Relaxed structures: Ag(001) on AlF3(10−10) (rhombohedral trifluoride structure)

The metal film is strained to fit the substrate, and the learned potential PET-MAD placed it. DFT then relaxed the substrate's upper half and the film's two nearest planes, with the rest of the film rigid.

The strained film alone (60 Ag atoms), relaxed in r2SCAN+rVV10:
60
Lattice="3.4455 -8.9636 0 13.3824 0 0 0 0 29.0284" pbc="T T F"
Ag 16.68 -8.941 17.227
Ag 9.1 -7.758 17.24
Ag 5.233 -7.095 17.248
Ag 11.012 -5.897 17.232
Ag 3.412 -4.694 17.224
Ag 9.21 -3.513 17.226
Ag 1.627 -2.337 17.234
Ag 7.429 -1.157 17.233
Ag 12.819 -8.279 17.262
Ag 14.893 -6.567 17.259
Ag 7.313 -5.396 17.265
Ag 13.099 -4.206 17.259
Ag 5.452 -2.951 17.271
Ag 11.233 -1.752 17.27
Ag 3.617 -0.543 17.284
Ag 14.765 -8.629 19.318
Ag 10.962 -8.026 19.336
Ag 7.167 -7.433 19.318
Ag 3.372 -6.835 19.336
Ag 12.945 -6.232 19.316
Ag 9.164 -5.642 19.342
Ag 5.348 -5.033 19.308
Ag 14.948 -4.45 19.343
Ag 11.138 -3.84 19.307
Ag 7.351 -3.259 19.332
Ag 3.536 -2.642 19.321
Ag 13.136 -2.063 19.325
Ag 9.323 -1.447 19.321
Ag 5.537 -0.862 19.329
Ag 1.726 -0.253 19.331
Ag 16.663 -8.926 21.421
Ag 12.865 -8.328 21.421
Ag 9.066 -7.731 21.421
Ag 5.268 -7.133 21.421
Ag 14.852 -6.535 21.421
Ag 11.054 -5.938 21.421
Ag 7.255 -5.34 21.421
Ag 3.457 -4.743 21.421
Ag 13.041 -4.145 21.421
Ag 9.243 -3.547 21.421
Ag 5.444 -2.95 21.421
Ag 1.646 -2.352 21.421
Ag 11.23 -1.755 21.421
Ag 7.432 -1.157 21.421
Ag 3.633 -0.559 21.421
Ag 14.764 -8.627 23.459
Ag 10.966 -8.029 23.459
Ag 7.167 -7.432 23.459
Ag 3.369 -6.834 23.459
Ag 12.953 -6.237 23.459
Ag 9.155 -5.639 23.459
Ag 5.356 -5.041 23.459
Ag 14.94 -4.444 23.459
Ag 11.142 -3.846 23.459
Ag 7.344 -3.249 23.459
Ag 3.545 -2.651 23.459
Ag 13.129 -2.053 23.459
Ag 9.331 -1.456 23.459
Ag 5.533 -0.858 23.459
Ag 1.734 -0.261 23.459

The substrate's slab alone (24 Al and 72 F atoms), relaxed in r2SCAN+rVV10:
96
Lattice="3.4455 -8.9636 0 13.3824 0 0 0 0 29.0284" pbc="T T F"
F 5.56 -7.579 5.5
F 11.774 -6.348 5.503
F 3.837 -3.097 5.5
F 10.051 -1.867 5.503
F 8.951 -8.788 6.797
F 15.203 -7.648 6.797
F 7.228 -4.306 6.797
F 13.48 -3.166 6.797
Al 5.32 -8.349 6.903
Al 11.08 -5.927 6.904
F 3.221 -5.521 6.922
F 9.692 -4.95 6.921
Al 3.597 -3.867 6.903
Al 9.357 -1.445 6.904
F 1.498 -1.04 6.922
F 7.97 -0.468 6.921
F 4.112 -7.672 7.902
F 10.636 -7.237 7.905
F 2.389 -3.19 7.902
F 8.913 -2.755 7.905
F 6.587 -8.299 8.059
Al 15.875 -6.798 8.077
F 12.054 -5.113 8.058
Al 8.296 -4.488 8.078
F 4.864 -3.817 8.059
Al 14.152 -2.316 8.077
F 10.331 -0.632 8.058
Al 6.573 -0.006 8.078
F 7.981 -6.233 8.369
F 14.473 -5.713 8.37
F 6.258 -1.751 8.369
F 12.75 -1.231 8.37
F 8.813 -8.469 9.309
F 15.316 -7.978 9.309
F 7.09 -3.987 9.309
F 13.593 -3.496 9.309
Al 7.332 -7.47 9.477
F 3.381 -5.896 9.477
Al 13.162 -5.229 9.477
F 9.56 -4.562 9.477
Al 5.609 -2.988 9.477
F 1.659 -1.414 9.477
Al 11.439 -0.747 9.477
F 7.837 -0.08 9.477
F 12.708 -6.949 9.749
F 5.843 -6.496 9.749
F 10.985 -2.468 9.749
F 4.12 -2.014 9.749
F 6.669 -8.757 10.574
F 11.807 -4.716 10.573
F 4.946 -4.275 10.574
F 10.085 -0.234 10.573
Al 12.024 -8.224 10.839
Al 4.48 -6.007 10.838
Al 10.301 -3.742 10.839
Al 2.758 -1.525 10.838
F 8.096 -6.649 10.92
F 14.278 -5.326 10.921
F 6.373 -2.167 10.92
F 12.555 -0.844 10.921
F 4.064 -7.735 11.027
F 10.557 -7.22 11.029
F 2.341 -3.253 11.027
F 8.835 -2.738 11.029
F 3.189 -5.517 11.966
F 9.67 -4.971 11.967
F 1.466 -1.035 11.966
F 7.947 -0.489 11.967
Al 3.521 -8.905 12.291
F 12.798 -7.396 12.253
Al 9.368 -6.714 12.291
F 5.61 -6.104 12.252
Al 1.798 -4.424 12.291
F 11.076 -2.914 12.253
Al 7.646 -2.233 12.291
F 3.888 -1.622 12.252
F 8.759 -8.452 12.48
F 15.287 -8.022 12.48
F 7.037 -3.97 12.48
F 13.564 -3.541 12.48
Al 14.038 -7.35 13.435
F 7.97 -6.252 13.449
F 14.45 -5.7 13.448
Al 6.559 -5.306 13.435
Al 12.315 -2.868 13.435
F 6.248 -1.77 13.449
F 12.727 -1.219 13.448
Al 4.836 -0.824 13.435
F 4.226 -8.057 13.551
F 10.459 -6.871 13.552
F 2.503 -3.575 13.551
F 8.737 -2.389 13.552
F 13.761 -8.122 14.828
F 5.827 -4.91 14.821
F 12.038 -3.64 14.828
F 4.105 -0.429 14.821

The strained film alone (60 Ag atoms), relaxed in r2SCAN+rVV10:
60
Lattice="3.4455 -8.9636 0 13.3824 0 0 0 0 29.0284" pbc="T T F"
Ag 16.687 -8.922 16.982
Ag 12.889 -8.324 16.982
Ag 9.09 -7.726 16.982
Ag 5.292 -7.129 16.982
Ag 14.876 -6.531 16.982
Ag 11.078 -5.934 16.982
Ag 7.279 -5.336 16.982
Ag 3.481 -4.739 16.982
Ag 13.065 -4.141 16.982
Ag 9.267 -3.543 16.982
Ag 5.468 -2.946 16.982
Ag 1.67 -2.348 16.982
Ag 11.254 -1.751 16.982
Ag 7.456 -1.153 16.982
Ag 3.657 -0.555 16.982
Ag 14.788 -8.622 19.054
Ag 10.99 -8.025 19.054
Ag 7.192 -7.427 19.054
Ag 3.393 -6.83 19.054
Ag 12.977 -6.232 19.054
Ag 9.179 -5.634 19.054
Ag 5.38 -5.037 19.054
Ag 14.965 -4.439 19.054
Ag 11.166 -3.842 19.054
Ag 7.368 -3.244 19.054
Ag 3.57 -2.646 19.054
Ag 13.154 -2.049 19.054
Ag 9.355 -1.451 19.054
Ag 5.557 -0.854 19.054
Ag 1.759 -0.256 19.054
Ag 16.689 -8.919 21.144
Ag 12.891 -8.321 21.144
Ag 9.093 -7.723 21.144
Ag 5.295 -7.126 21.144
Ag 14.879 -6.528 21.144
Ag 11.08 -5.931 21.144
Ag 7.282 -5.333 21.144
Ag 3.483 -4.736 21.144
Ag 13.068 -4.138 21.144
Ag 9.269 -3.541 21.144
Ag 5.471 -2.943 21.144
Ag 1.673 -2.345 21.144
Ag 11.257 -1.748 21.144
Ag 7.458 -1.15 21.144
Ag 3.66 -0.553 21.144
Ag 14.79 -8.62 23.182
Ag 10.992 -8.022 23.182
Ag 7.194 -7.425 23.182
Ag 3.395 -6.827 23.182
Ag 12.979 -6.23 23.182
Ag 9.181 -5.632 23.182
Ag 5.383 -5.035 23.182
Ag 14.967 -4.437 23.182
Ag 11.168 -3.839 23.182
Ag 7.37 -3.242 23.182
Ag 3.572 -2.644 23.182
Ag 13.156 -2.047 23.182
Ag 9.357 -1.449 23.182
Ag 5.559 -0.851 23.182
Ag 1.761 -0.254 23.182
